Relaxed structures: AlBe on amorphous Al2O3

The learned potential PET-MAD made the oxide and the electrode by melting and quenching. DFT then relaxed the atoms toward forces of 0.1 eV/Å.

A periodic stack of oxide and electrode (Al107Be49O87), relaxed in r2SCAN:
243
Lattice="10.5 0 0 0 10.5 0 0 0 28.6057" pbc="T T T"
Al 2.72 9.107 0.043
Al 2.142 6.13 0.074
O 8.57 2.246 0.228
O 4.072 10.101 0.256
Al 1.22 2.918 0.359
O 0.48 6.496 0.404
O 6.186 6.53 0.481
O 8.588 8.181 0.51
Al 8.098 9.961 0.56
O 2.985 2.364 0.719
O 8.714 5.647 0.658
Al 4.347 1.172 0.807
O 0.617 1.209 1.198
O 10.336 3.758 1.179
Al 4.862 5.628 1.186
Al 7.223 7.551 1.433
O 1.738 8.854 1.397
O 3.253 6.19 1.573
O 6.649 9.167 1.604
Al 10.184 5.448 1.769
Al 8.886 2.148 1.997
O 8.296 0.443 2.05
O 5.481 1.188 2.164
O 5.532 4.781 2.536
O 7.562 3.209 2.615
Al 0.566 0.771 2.905
Al 6.582 10.341 2.888
O 0.9 5.956 2.979
Al 7.401 4.964 3.14
O 7.12 6.839 3.059
Al 1.744 9.088 3.055
Al 2.592 6.223 3.207
Al 6.153 2.342 3.325
O 9.142 5.299 3.343
O 10.08 2.123 3.414
O 2.205 0.291 3.501
O 0.033 9.627 3.506
O 2.524 7.824 3.974
O 3.065 4.801 4.145
O 6.926 1.012 4.23
Al 4.901 4.692 4.216
O 5.732 9.204 4.169
O 4.835 2.912 4.348
Al 6.246 7.521 4.435
Al 10.383 5.885 4.459
O 4.892 6.419 4.744
O 6.754 4.586 4.76
Al 10.353 2.753 5.085
Al 10.223 9.175 5.217
Al 2.236 0.547 5.306
O 0.501 4.451 5.342
O 0.164 7.425 5.275
O 1.272 1.923 5.55
O 3.966 0.664 5.706
O 8.75 2.486 5.77
Al 2.273 4.531 5.753
Al 2.085 7.898 5.768
O 1.39 9.559 5.845
Al 5.004 9.711 5.77
Al 7.602 1.004 5.878
O 8.791 9.957 5.905
Al 4.634 2.302 6.027
Al 7.465 3.694 6.111
O 6.832 7.648 6.086
O 2.572 6.233 6.312
O 3.882 8.425 6.277
O 6.353 2.371 6.44
Al 4.323 6.717 6.447
O 3.468 3.531 6.637
O 6.435 10.252 6.736
Al 7.762 8.94 7.064
O 8.018 4.911 7.175
O 5.423 5.859 7.46
Al 7.176 6.466 7.547
O 8.761 7.552 7.556
Be 3.581 3.331 8.263
Be 8.446 4.601 8.652
Al 6.251 0.048 8.84
Al 0.199 0.852 9.145
Be 8.975 7.319 9.054
Al 3.318 1.063 9.23
Al 4.937 5.241 9.173
Be 8.137 1.739 9.264
Al 5.65 2.546 9.368
Al 1.641 9.137 9.545
Be 9.917 3.055 9.577
Al 0.008 5.358 9.633
Be 6.762 8.261 9.636
Al 2.602 6.511 9.741
Al 1.959 3.581 10.038
Be 7.196 6.076 10.041
Al 8.612 9.858 10.033
Al 4.313 9.132 10.071
Al 7.919 3.783 10.818
Be 5.319 7.058 10.76
Al 10.192 7.49 11.139
Be 9.3 1.59 11.198
Be 7.089 1.294 11.27
Be 2.741 0.07 11.425
Be 4.862 0.822 11.371
Be 1.036 1.739 11.454
Be 3.159 2.251 11.741
Be 6.002 5.337 11.734
Be 1.228 5.629 11.722
Be 10.164 3.541 11.754
Al 6.509 9.459 11.923
Al 0.202 10.039 11.919
Al 5.612 3.053 12.042
Al 3.604 4.943 12.017
Be 7.212 7.154 11.971
Al 2.32 8.105 12.309
Be 8.083 2.469 12.823
Be 4.235 9.653 12.775
Be 8.35 0.359 12.933
Be 10.116 1.708 13.216
Al 4.9 7.156 13.226
Al 8.872 8.474 13.203
Be 6.232 0.983 13.343
Al 1.469 3.635 13.292
Al 1.973 0.854 13.561
Al 0.202 6.445 13.795
Al 4.041 2.651 14.01
Al 9.182 4.266 14.01
Al 6.446 4.127 14.39
Be 1.184 8.621 14.512
Al 2.937 5.599 14.649
Al 7.4 6.708 14.616
Al 8.016 1.833 15.099
Al 5.053 9.007 15.231
Al 10.326 0.191 15.3
Al 7.74 9.652 15.34
Be 9.678 8.024 15.571
Be 4.973 6.466 15.682
Be 4.596 4.114 15.92
Al 2.745 10.433 15.852
Al 5.352 1.11 15.954
Be 1.194 6.829 15.985
Al 2.382 2.883 16.082
Be 3.039 7.845 16.125
Al 0.32 4.519 16.158
Be 6.552 3.06 16.586
Al 8.049 4.899 16.66
Be 0.982 8.849 16.701
Be 7.848 7.455 17.071
Be 9.325 9.303 17.401
Be 6.538 9.43 17.446
Al 9.346 1.96 17.472
Al 3.238 5.473 17.503
Be 0.662 0.296 17.567
Be 2.802 1.278 17.879
Al 10.141 6.867 17.911
Be 6.727 1.366 17.993
Be 2.001 7.476 18.03
Al 4.622 7.804 18.01
Al 4.641 2.935 18.108
Be 2.557 9.597 18.226
Be 6.997 3.555 18.658
Al 4.741 0.121 18.803
Al 1.749 3.291 18.797
Be 0.498 9.053 18.843
Al 9.791 4.38 18.901
Be 7.893 5.891 18.95
Be 6.794 7.779 19.075
Al 5.401 5.465 19.188
Be 9.627 0.198 19.314
Be 1.59 5.79 19.409
Be 8.147 1.793 19.615
Al 7.215 10.113 19.791
Al 1.517 0.601 19.873
Be 9.041 8.173 19.851
Be 6.059 1.947 20.186
Be 8.064 3.843 20.441
Al 10.172 2.311 20.709
O 1.794 6.269 20.908
O 4.778 5.322 20.993
O 9.493 7.637 21.337
O 5.38 2.08 21.599
Al 3.333 5.991 21.781
O 7.753 4.316 21.924
Al 6.323 5.327 21.895
Al 0.42 6.774 21.953
O 6.674 7.002 22.101
Al 6.306 0.428 22.171
Al 8.154 7.94 22.438
O 7.169 9.382 22.626
Al 9.327 3.813 22.663
O 3.953 7.362 22.781
O 10.39 5.261 22.884
Al 5.559 8.296 22.886
O 4.844 10.001 23.003
Al 5.527 2.821 23.146
O 2.618 5.296 23.279
O 1.069 7.683 23.333
O 6.852 1.632 23.526
O 5.66 4.599 23.519
O 8.767 7.457 24.049
Al 1.125 4.931 24.126
Al 2.651 7.042 24.137
O 4.276 2.08 24.224
Al 4.035 0.122 24.373
O 9.042 3.357 24.373
O 6.062 7.592 24.459
Al 5.502 5.927 24.736
O 2.353 0.64 24.837
Al 7.933 2.086 24.806
O 1.167 3.309 24.849
Al 10.364 7.47 24.886
Al 2.626 2.392 24.986
O 3.015 8.649 25.211
O 1.155 6.274 25.285
O 3.914 6.246 25.394
O 0.062 9.23 25.408
Al 7.614 7.498 25.476
O 9.249 1.238 25.661
Al 1.7 9.747 25.7
O 4.955 0.218 25.899
O 7.608 9.287 25.931
Al 10.229 2.869 25.956
O 6.745 2.33 26.107
O 6.718 5.892 26.065
Al 5.033 1.957 26.211
Al 9.166 10.046 26.2
O 3.534 2.906 26.384
Al 3.953 7.647 26.438
O 9.2 7.211 26.49
O 9.672 4.158 26.936
Al 6.119 9.741 26.853
O 5.414 8.213 27.075
O 0.755 2.076 27.376
O 1.72 9.994 27.442
Al 6.309 5.408 27.681
O 2.861 7.499 27.818
O 9.504 10.192 27.933
O 6.936 0.295 28.023
Al 7.004 2.165 27.956
Al 3.624 3.478 28.049
O 5.15 2.165 28.087
O 7.115 3.974 28.125
Al 0.489 0.527 28.194
O 4.639 4.906 28.181
Al 9.477 6.955 28.197
O 2.094 4.412 28.312
Al 8.89 4 28.439

A periodic stack of oxide and electrode (Al107Be49O87), relaxed in r2SCAN:
243
Lattice="10.5 0 0 0 10.5 0 0 0 27.9994" pbc="T T T"
O 10.111 1.075 0.028
O 7.304 2.606 0.3
O 2.606 1.851 0.371
O 7.006 7.682 0.416
O 2.382 9.952 0.42
Al 2.367 8.093 0.601
Al 8.456 1.344 0.845
O 4.27 8.091 0.835
Al 0.559 10.13 0.864
O 5.303 3.847 1.097
Al 7.121 4.315 1.16
O 0.467 3.29 1.287
Al 1.589 4.772 1.325
O 2.411 6.493 1.423
O 0.777 8.45 1.57
Al 2.797 0.784 1.781
O 0.04 5.552 1.94
Al 7.363 7.426 2.159
O 6.846 5.772 2.284
O 1.102 0.586 2.387
O 8.875 0.91 2.443
O 8.143 3.775 2.483
Al 9.867 3.988 2.496
Al 4.658 8.488 2.515
Al 4.346 3.626 2.572
Al 0.139 7.177 2.583
O 2.819 4.495 2.73
O 3.855 1.961 2.804
O 3.857 10.014 2.775
O 6.38 8.727 2.875
O 8.939 7.612 2.955
Al 2.827 6.22 3.094
Al 10.278 1.239 3.416
O 4.266 7.063 3.584
Al 4.434 0.76 3.912
O 10.329 3.004 3.9
Al 7.303 4.782 3.91
O 1.379 6.842 3.871
O 5.369 4.099 3.963
O 6.157 0.77 4.385
O 9.101 5.42 4.387
Al 6.637 9.564 4.479
Al 8.588 7.131 4.743
O 6.898 6.471 4.798
O 10.14 0.401 4.974
O 7.771 3.517 5.191
Al 5.258 6.986 5.181
O 5.156 8.811 5.213
O 8.053 8.9 5.187
O 3.457 0.505 5.342
Al 9.718 4.006 5.318
Al 6.87 2.049 5.619
Al 4.564 3.999 5.568
Al 1.106 6.799 5.643
O 10.084 7.696 5.641
O 2.965 3.341 5.84
Al 9.644 9.397 5.809
O 0.757 5.083 6.01
O 2.391 8.022 6.084
Al 3.655 9.382 6.11
O 4.622 5.644 6.158
O 5.265 2.514 6.279
O 7.956 1.109 6.53
Al 9.674 1.26 6.581
O 10.328 2.872 6.603
Al 3.582 1.755 6.661
Al 1.499 3.631 6.938
O 10.124 10.187 7.318
O 2.169 2.024 7.696
Be 4.525 6.175 7.685
Be 5.064 8.252 7.927
Al 2.698 7.941 7.956
Be 3.808 10.019 8.309
Al 6.11 10.228 8.64
Be 0.033 9.766 8.752
Al 2.317 5.597 8.959
Be 2.113 1.314 9.062
Al 6.55 6.879 9.203
Be 0.853 7.762 9.298
Al 6.41 2.174 9.701
Al 8.967 7.83 9.724
Be 2.1 9.644 9.761
Al 8.219 4.922 9.921
Al 8.383 0.026 10.007
Al 0.89 3.545 10.025
Al 5.221 4.628 9.981
Be 4.174 0.645 10.058
Al 4.537 8.474 10.194
Be 0.33 0.95 10.457
Al 9.008 2.521 10.679
Al 0.293 6.123 10.921
Be 2.356 7.611 10.899
Be 5.939 10.29 11.089
Al 2.752 2.242 11.402
Al 2.892 5.162 11.528
Al 0.351 9.004 11.531
Be 6.601 7.875 11.636
Be 5.117 1.762 11.847
Be 6.992 3.396 11.844
Be 7.291 1.203 11.919
Be 6.86 5.606 11.949
Al 3.528 9.893 12.182
Be 7.702 9.631 12.252
Be 9.51 0.636 12.378
Be 0.165 2.541 12.576
Al 9.158 4.67 12.605
Al 8.765 7.4 12.574
Al 4.764 7.077 12.948
Al 4.899 4.092 12.97
Be 5.814 0.195 13.12
Be 8.5 2.452 13.182
Al 1.359 0.467 13.322
Al 2.076 7.614 13.403
Be 6.43 2.17 13.632
Al 1.178 4.56 13.622
Be 7.165 4.103 13.82
Be 7.859 0.493 13.893
Be 3.317 5.547 13.888
Al 3.906 1.625 14
Be 7.173 6.219 14.02
Al 6.584 8.658 14.193
Al 9.885 9.316 14.177
Be 9.91 1.392 14.449
Al 4.002 9.396 14.781
Al 0.058 6.663 14.873
Be 6.052 0.662 15.16
Be 7.926 2.071 15.34
Be 3.576 3.899 15.263
Be 8.307 7.484 15.444
Al 1.575 2.475 15.45
Al 8.473 4.775 15.614
Al 5.249 5.935 15.633
Al 5.853 3.235 15.893
Al 1.745 8.543 16.019
Al 2.416 5.938 16.149
Al 7.972 9.891 16.131
Be 9.838 2.759 16.27
Be 0.324 4.712 16.325
Al 0.213 0.226 16.456
Be 9.877 8.434 16.5
Be 5.62 9.571 16.542
Al 4.178 1.156 16.581
Be 9.476 6.423 17.11
Be 6.552 1.026 17.257
Be 7.837 2.952 17.279
Al 3.292 3.679 17.7
Be 8.085 7.917 17.666
Be 9.362 4.358 17.926
Be 0.887 3.324 18.041
Al 6.963 5.195 17.959
Al 2.049 1.193 18.162
Al 5.599 7.486 18.156
Be 6.819 9.598 18.351
Be 8.947 9.977 18.389
Al 2.857 7.4 18.461
Al 4.269 9.823 18.477
Al 9.76 1.805 18.594
Al 0.93 5.575 18.657
Al 0.016 8.078 18.807
Al 5.682 2.7 18.925
Be 7.632 1.067 19.363
Be 7.997 3.47 19.404
Al 4.559 5.341 19.446
Be 8.912 6.107 19.417
Be 1.98 9.539 19.518
Be 8.087 8.242 19.724
Be 10.119 4.008 19.951
Al 3.474 0.653 20.728
O 4.915 2.056 20.787
O 7.605 0.918 21.025
O 2.16 9.928 21.02
O 7.732 8.737 21.137
O 4.79 4.719 21.207
Al 8.999 2.39 21.42
O 10.377 3.622 21.439
O 10.066 0.924 21.535
O 2.537 2.059 21.523
Al 8.753 10.075 21.639
O 4.784 10.227 21.728
Al 6.008 1.012 21.762
Al 3.918 3.238 21.79
Al 7.705 7.088 21.836
O 5.742 7.27 22.021
Al 0.816 10.301 22.021
Al 1.345 3.192 22.21
O 10.191 8.985 22.251
O 2.552 4.452 22.448
O 7.383 5.311 22.477
Al 5.649 5.589 22.454
Al 4.883 8.696 22.596
O 8.564 2.695 23.186
O 6.301 1.564 23.356
O 8.364 10.24 23.374
O 8.188 7.54 23.541
O 4.272 3.05 23.592
Al 8.357 4.403 23.633
O 1.315 0.094 23.715
O 3.434 8.65 23.653
O 0.953 2.832 23.913
Al 9.43 8.794 23.879
Al 3.432 4.557 23.964
O 4.944 5.501 24.104
O 5.808 9.076 24.07
Al 7.947 1.246 24.21
O 9.8 4.998 24.472
Al 1.958 9.114 24.467
Al 0.67 1.338 24.801
Al 5.313 2.089 24.772
O 0.457 8.236 24.762
Al 7.122 8.207 24.803
Al 0.715 4.173 25.033
Al 4.399 9.568 25.108
O 7.486 4.476 25.196
O 2.287 5.023 25.205
O 4.221 0.83 25.345
O 9.517 0.977 25.29
O 8.48 8.979 25.637
O 6.825 1.251 25.659
Al 5.842 5.175 25.695
O 6.703 6.886 25.959
O 2.794 9.512 25.95
O 5.246 3.464 26.146
O 1.614 1.576 26.225
Al 8.986 4.73 26.253
O 10.391 3.644 26.528
Al 0.29 7.756 26.464
O 5.483 9.139 26.551
O 9.564 6.512 26.682
Al 9.211 10.357 26.678
Al 2.808 5.683 26.831
O 4.55 6.117 26.827
Al 3.042 0.671 26.944
Al 6.285 0.185 26.971
O 1.875 7.205 27.048
Al 7.952 6.831 27.243
O 10.43 9.237 27.326
Al 5.365 7.628 27.5
Al 1.022 2.584 27.717
O 2.164 4.369 27.733
O 7.813 5.108 27.688
O 7.812 -0.001 27.82
O 4.98 1.037 27.798
Al 5.561 2.696 27.756

A periodic stack of oxide and electrode (Al107Be49O87), relaxed in r2SCAN:
243
Lattice="10.5 0 0 0 10.5 0 0 0 28.3987" pbc="T T T"
O 8.279 8.661 0.186
O 6.048 0.312 0.334
O 0.502 0.953 0.368
O 8.183 2.086 0.566
O 5.725 7.674 0.552
Al 6.6 9.145 0.767
Al 6.45 6.122 0.857
Al 9.328 7.401 0.905
Al 3.319 6.257 1.246
Al 9.719 1.676 1.31
O 4.866 5.266 1.334
Al 2.023 1.65 1.368
Al 1.858 8.954 1.524
Al 7.012 1.162 1.788
O 7.991 6.559 1.768
O 0.362 7.883 1.779
O 5.843 2.443 1.988
O 3.025 3.03 1.99
O 3.194 7.878 2.134
O 2.176 0.07 2.27
Al 4.716 3.697 2.299
O 2.071 5.45 2.289
O 0.533 2.32 2.438
O 6.832 9.899 2.414
O 8.78 1.108 2.731
Al 0.894 6.574 2.969
Al 2.304 3.871 3.43
O 9.975 5.634 3.369
Al 8.207 6.081 3.495
O 7.118 4.71 3.673
Al 10.078 1.59 3.839
O 4.034 4.431 3.804
Al 2.274 0.479 4.005
Al 3.56 8.035 3.95
Al 6.84 9.141 3.995
O 8.107 7.853 4.095
O 1.648 7.591 4.193
O 5.421 8.083 4.191
O 2.664 2.164 4.37
O 3.397 9.738 4.534
O 0.604 0.353 4.635
O 9.742 2.899 4.887
O 1.388 4.602 4.858
Al 10.097 4.657 4.975
O 5.537 2.718 5.323
Al 6.802 4.175 5.309
Al 4.131 5.207 5.356
O 3.703 6.904 5.418
O 6.768 10.36 5.367
O 8.715 5.729 5.461
Al 3.812 2.461 5.705
Al 8.636 7.466 5.775
O 5.774 5.537 5.919
Al 5.475 7.347 5.872
Al 1.303 7.691 5.92
O 10.116 8.398 5.997
Al 6.588 1.522 6.155
Al 3.513 9.877 6.343
Al 0.246 10.122 6.313
O 7.679 2.96 6.363
O 3.362 4.045 6.405
O 7.097 7.931 6.493
O 1.887 9.238 6.535
O 9.306 0.727 6.58
O 3.827 1.016 6.596
Al 9.391 2.558 6.693
Al 1.67 4.547 6.839
O 10.321 4.184 6.892
O 4.83 8.819 6.948
O 1.406 6.348 7.027
Al 6.58 9.522 7.106
O 6.45 0.704 7.711
Be 9.602 0.525 8.169
Be 0.921 6.698 8.509
Be 1.21 0.895 8.621
Al 9.832 4.752 8.673
Al 4.561 8.808 9.034
Al 2 3.156 9.139
Al 8.926 7.187 9.061
Be 10.231 2.32 9.217
Al 0.399 9.173 9.375
Al 6.489 0.315 9.504
Be 8.535 9.502 9.564
Be 6.834 8.297 9.705
Al 3.421 0.672 9.792
Al 6.531 4.321 9.844
Be 8.504 3.116 9.871
Be 8.774 0.985 10.009
Al 5.115 6.474 10.062
Be 1.3 5.356 10.205
Al 2.523 7.524 10.151
Al 4.349 3.193 10.78
Be 10.456 3.792 10.904
Al 0.902 1.143 10.984
Be 7.414 6.37 10.963
Be 7.065 2.151 11.066
Be 9.695 5.925 11.141
Be 8.768 8.042 11.308
Be 2.072 3.599 11.509
Be 5.272 1.04 11.578
Be 9.463 10.149 11.567
Be 9.252 1.997 11.713
Al 3.917 9.342 11.793
Al 3.284 5.593 11.921
Al 6.567 8.36 12.19
Al 8.18 4.153 12.293
Be 0.885 5.227 12.365
Al 1.26 9.2 12.382
Al 3.059 1.517 12.687
Al 5.836 5.614 12.722
Al 7.511 0.83 13.074
Al 0.518 3.011 13.22
Al 10.02 7.059 13.233
Be 8.685 9.079 13.348
Al 5.545 2.803 13.351
Be 5.116 0.033 13.545
Al 10.219 0.59 13.661
Al 2.176 7.058 13.891
Al 4.75 7.891 13.991
Be 3.021 9.906 14.267
Be 6.818 9.4 14.622
Al 3.222 3.852 14.715
Al 8.461 5.002 14.814
Be 7.577 2.662 14.949
Al 0.618 5.054 14.881
Be 3.966 1.344 15.014
Be 6.263 0.956 15.15
Al 0.741 9.084 15.245
Al 5.475 5.398 15.527
Al 8.627 7.719 15.48
Be 4.826 9.842 15.527
Al 1.372 1.805 15.569
Be 3.241 8.223 15.837
Be 5.362 2.902 15.992
Al 8.892 0.295 16.075
Be 2.522 6.045 16.088
Al 9.584 3.071 16.442
Al 5.995 7.869 16.45
Be 7.264 3.902 16.68
Be 7.457 5.971 16.79
Be 5.02 1.011 16.943
Be 7.008 1.791 16.944
Be 6.672 10.14 16.855
Al 2.797 10.402 16.866
Be 3.36 2.394 16.954
Be 1.709 3.949 17.015
Be 3.872 4.491 17.04
Be 9.985 8.703 17.199
Al 0.012 6.138 17.28
Al 1.924 8.074 17.946
Be 5.809 4.838 17.985
Be 5.32 2.753 18.161
Be 2.235 5.633 18.198
Al 4.316 6.69 18.16
Be 10.473 0.051 18.304
Al 8.322 7.428 18.467
Be 8.331 9.906 18.547
Al 1.221 2.035 18.675
Be 6.374 0.791 18.768
Al 8.478 4.592 18.794
Al 8.696 1.835 18.87
Al 6.034 8.91 18.985
Al 3.929 1.058 19.141
Al 3.25 3.727 19.161
Be 0.706 4.563 19.181
Al 10.429 8.466 19.599
Be 1.985 10.157 19.672
Al 6.422 6.255 19.773
Be 1.709 6.479 20.1
Be 9.852 6.037 20.264
Al 8.063 10.061 21.03
O 10.009 9.057 21.301
O 1.99 9.908 21.292
Al 7.878 2.207 21.44
O 2.472 6.751 21.502
O 9.183 0.87 21.634
O 6.427 6.186 21.6
O 9.216 6.206 21.733
O 6.792 0.676 21.775
Al 0.319 0.151 21.901
O 4.335 1.531 21.944
O 1.01 1.953 21.933
O 6.591 3.552 21.867
Al 2.883 8.485 21.926
O 4.71 8.868 21.898
Al 7.795 4.984 22.129
O 8.939 3.53 22.178
Al 5.26 0.075 22.342
Al 2.7 2.079 22.29
O 3.348 3.788 22.282
Al 6.103 7.769 22.306
Al 9.256 7.871 22.336
O 7.652 8.642 22.254
Al 5.055 3.127 22.517
Al 2.478 5.339 22.706
Al 0.029 3.201 22.752
O 0.757 4.84 23.083
O 0.439 10.234 23.637
O 2.635 8.373 23.673
O 8.103 5.639 23.847
O 10.242 7.601 23.798
O 2.645 1.501 23.984
Al 9.967 5.842 23.95
O 5.718 7.444 24.04
O 3.371 5.782 24.102
O 5.026 10.443 24.081
O 5.331 2.716 24.23
O 0.03 2.566 24.406
Al 3.896 7.344 24.497
Al 1.05 8.712 24.598
Al 1.101 0.989 24.731
Al 4.187 1.424 24.862
Al 6.895 6.39 24.962
O 10.229 5.292 25.636
Al 5.307 9.6 25.648
O 5.939 5.198 25.7
O 1.717 10.004 25.738
Al 5.257 3.667 25.763
O 3.655 2.978 25.974
Al 10.469 3.408 25.998
O 1.43 7.401 25.955
O 4.112 8.261 26.025
O 8.08 6.98 26.187
O 6.875 9.371 26.207
O 4.544 0.524 26.381
O 0.979 1.758 26.436
O 9.842 9.6 26.626
O 8.892 3.629 26.809
Al 8.354 8.742 26.76
Al 8.778 5.503 26.981
Al 1.049 5.972 27.019
Al 2.633 8.156 27.021
Al 2.366 2.732 27.063
O 1.321 4.156 27.115
O 5.95 2.759 27.225
Al 0.76 10.424 27.244
Al 4.935 1.367 27.862
Al 7.513 3.282 27.869
O 10.018 6.307 28.035
O 2.561 6.603 28.052
O 7.379 5.038 28.165
O 1.935 9.284 28.201
O 3.154 1.721 28.301

A periodic stack of oxide and electrode (Al107Be49O87), relaxed in r2SCAN:
243
Lattice="10.5 0 0 0 10.5 0 0 0 27.8171" pbc="T T T"
O 8.351 0.235 0.273
O 8.196 2.88 0.381
Al 5.056 4.925 0.515
Al 7.726 6.884 0.5
O 5.99 6.377 0.583
O 5.472 3.153 0.676
O 4.748 0.512 0.913
O 3.319 5.05 0.899
O 3.824 8.337 0.993
Al 2.143 7.445 1.116
O 0.693 6.184 1.19
Al 2.992 9.97 1.215
Al 0.879 1.892 1.416
O 7.086 8.408 1.451
Al 7.03 3.044 1.646
Al 5.382 7.9 1.814
O 1.46 8.992 1.758
Al 8.667 0.529 1.946
O 2.329 0.958 1.935
O 1.679 3.326 1.882
O 8.519 6.566 2.151
O 7.123 1.358 2.444
Al 5.5 0.603 2.524
O 10.035 1.535 2.488
Al 2.221 4.932 2.451
O 9.329 9.527 2.498
O 6.711 4.413 2.633
Al 10.159 6.158 2.659
O 2.628 6.669 2.695
Al 8.26 8.211 2.842
O 5.324 9.431 2.994
Al 2.867 2.342 3.074
O 5.233 6.868 3.321
Al 0.555 9.025 3.394
O 4.498 1.635 3.545
O 3.377 4.032 3.533
O 0.653 5.089 3.609
O 9.997 7.548 3.839
Al 6.461 5.628 3.859
Al 0.011 1.413 4.226
Al 3.38 7.292 4.187
O 1.686 1.936 4.331
O 2.132 8.665 4.301
O 7.48 8.223 4.447
O 10.467 10.196 4.648
Al 5.868 9.013 4.657
O 9.102 2.186 4.969
Al 3.91 4.523 5.143
O 7.878 5.712 5.084
O 6.243 0.214 5.172
Al 4.906 1.546 5.325
O 5.562 5 5.273
Al 1.051 5.275 5.334
O 2.776 5.896 5.296
Al 8.952 7.213 5.398
O 4.341 8.409 5.383
Al 7.636 1.322 5.608
O 6.458 2.617 5.727
Al 2.84 9.42 5.745
O 3.412 0.573 5.875
O 3.799 2.951 5.989
Al 2.113 2.032 6.126
O 0.961 3.695 6.102
Al 7.049 4.352 6.171
O 10.381 6.295 6.187
O 0.485 1.298 6.546
Al 10.269 10.1 6.456
Al 9.961 2.796 6.552
O 9.17 8.578 6.645
O 1.426 9.285 6.869
O 8.534 0.637 6.951
O 8.595 3.816 7.066
Be 3.896 2.921 7.647
Al 0.085 6.527 7.97
Be 7.786 0.751 8.318
Al 8.564 8.403 8.374
Al 1.851 9.048 8.623
Al 6.211 3.205 8.682
Be 8.764 3.999 8.65
Al 3.299 0.767 8.85
Be 4.176 4.636 8.757
Al 2.017 3.101 8.893
Be 6.43 5.516 9.002
Be 5.801 1.005 9.327
Be 6.462 7.604 9.292
Al 2.28 6.267 9.386
Be 6.822 9.629 9.432
Be 0.299 4.688 9.479
Al 4.407 8.887 9.509
Be 10.305 2.475 9.62
Be 4.673 6.448 9.713
Be 1.121 0.641 9.759
Be 4.256 2.66 9.902
Al 8.711 6.182 9.967
Al 9.331 0.025 10.097
Be 8.074 2.311 10.105
Al 0.135 8.187 10.499
Be 7.347 4.268 10.623
Be 5.215 4.496 10.596
Be 6.054 2.546 11.047
Be 9.435 3.957 10.997
Be 2.474 1.795 11.077
Be 6.392 6.198 11.141
Be 4.593 0.879 11.212
Be 1.095 3.788 11.263
Be 0.542 5.886 11.357
Al 7.586 8.37 11.405
Al 2.626 9.792 11.43
Al 7.115 0.507 11.538
Al 0.026 1.688 12.006
Be 4.047 3.017 12.007
Al 4.179 7.276 11.971
Be 7.951 2.82 12.222
Al 9.331 6.825 12.716
Al 5.962 4.403 12.799
Al 9.736 9.589 12.758
Al 1.486 7.804 12.932
Be 3.317 1.158 12.973
Be 1.986 2.869 12.972
Al 2.491 5.231 12.967
Al 10.23 4.193 13.4
Be 8.552 1.08 13.555
Al 6.583 6.951 13.59
Al 5.692 1.653 13.678
Al 4.127 9.461 13.904
Al 6.978 9.65 13.983
Be 3.759 3.296 14.168
Al 7.79 3.438 14.55
Be 4.148 7.021 14.513
Be 10.268 8.134 14.722
Be 8.878 6.205 14.938
Be 0.681 5.964 15.063
Be 9.061 10.049 15.101
Al 5.251 4.915 15.349
Al 3.179 1.089 15.408
Al 10.001 1.924 15.388
Al 1.602 3.523 15.427
Be 2.892 5.448 15.414
Be 7.409 1.139 15.466
Be 8.185 8.117 15.64
Be 5.442 0.18 15.748
Al 2.157 7.893 15.71
Al 5.676 8.111 16.013
Al 0.869 10.18 16.052
Be 5.966 2.686 16.179
Be 7.244 9.829 16.494
Be 7.22 4.519 16.6
Al 9.667 4.622 16.554
Be 10.052 7.045 16.634
Be 8.157 2.654 16.762
Be 3.962 6.579 16.759
Be 8.023 6.388 16.941
Be 6.685 1.177 17.549
Al 9.062 0.365 17.631
Al 1.499 5.915 17.603
Al 2.022 2.032 17.703
Al 3.602 4.339 17.737
Al 7.552 8.243 18.219
Al 5.238 9.816 18.162
Al 5.918 5.888 18.253
Al 9.983 2.803 18.355
Al 0.606 8.77 18.422
Al 7.099 3.386 18.737
Al 3.245 7.708 18.738
Al 4.705 1.975 18.75
Be 9.409 6.781 18.8
Al 2.885 10.422 19.119
Be 0.333 0.648 19.26
Al 7.266 0.479 19.816
Al 5.537 7.825 19.993
Be 8.822 9.016 20.023
O 9.477 5.991 20.18
Al 8.927 4.33 20.556
O 0.116 0.576 20.85
O 2.913 0.143 20.981
O 7.88 1.628 21.309
Al 1.307 9.884 21.328
Al 3.824 1.774 21.378
O 10.265 3.318 21.466
Al 10.079 7.017 21.515
O 8.878 8.413 21.47
O 1.038 8.158 21.55
Al 9.607 1.681 21.697
O 6.018 7.766 21.732
O 5.204 3.002 21.771
O 2.759 3.239 21.944
O 1.021 5.816 22.04
Al 6.888 2.858 22.134
O 7.883 4.309 22.106
Al 1.216 4.048 22.177
O 3.53 5.883 22.545
Al 2.234 7.137 22.482
Al 7.44 8.544 22.505
Al 4.233 4.26 22.582
O 3.625 8.309 22.668
O 9.306 6.246 23
Al 4.906 7.003 22.999
O 4.178 0.952 23.145
O 5.798 5.362 23.131
O 1.567 10.284 23.08
Al 3.313 9.914 23.277
O 9.592 1.122 23.42
Al 7.611 5.647 23.373
O 7.169 9.988 23.351
O 6.77 2.164 23.821
O 0.85 4.229 23.914
O 7.321 7.424 23.906
Al 0.255 5.944 23.963
Al 7.916 0.819 24.072
O 1.444 7.287 24.195
Al 0.529 0.494 24.264
Al 5.041 1.98 24.315
O 4.422 3.633 24.293
Al 5.339 5.058 25.028
O 5.046 6.884 24.95
O 3.305 9.34 24.998
O 1.276 1.853 25.149
O 7.212 5.022 25.19
Al 0.563 3.457 25.437
O 10.005 5.778 25.546
Al 6.524 7.756 25.455
Al 1.76 8.435 25.564
O 0.751 9.938 25.664
O 8.242 0.571 25.778
O 9.383 3.146 25.907
O 4.899 1.241 25.962
Al 8.638 4.753 26.189
O 5.931 9.315 26.223
Al 4.331 10.026 26.236
Al 1.632 0.928 26.645
O 4.524 4.687 26.602
O 1.277 4.495 26.726
O 7.838 7.937 26.729
Al 7.61 9.731 26.879
O 1.555 7.411 27.039
Al 8.95 1.74 27.095
Al 2.889 4.159 27.244
Al 0.284 6.025 27.214
O 2.903 2.393 27.271
O 2.842 10.27 27.253
O 0.258 1.482 27.638
Al 4.559 1.892 27.633
O 8.912 5.671 27.657
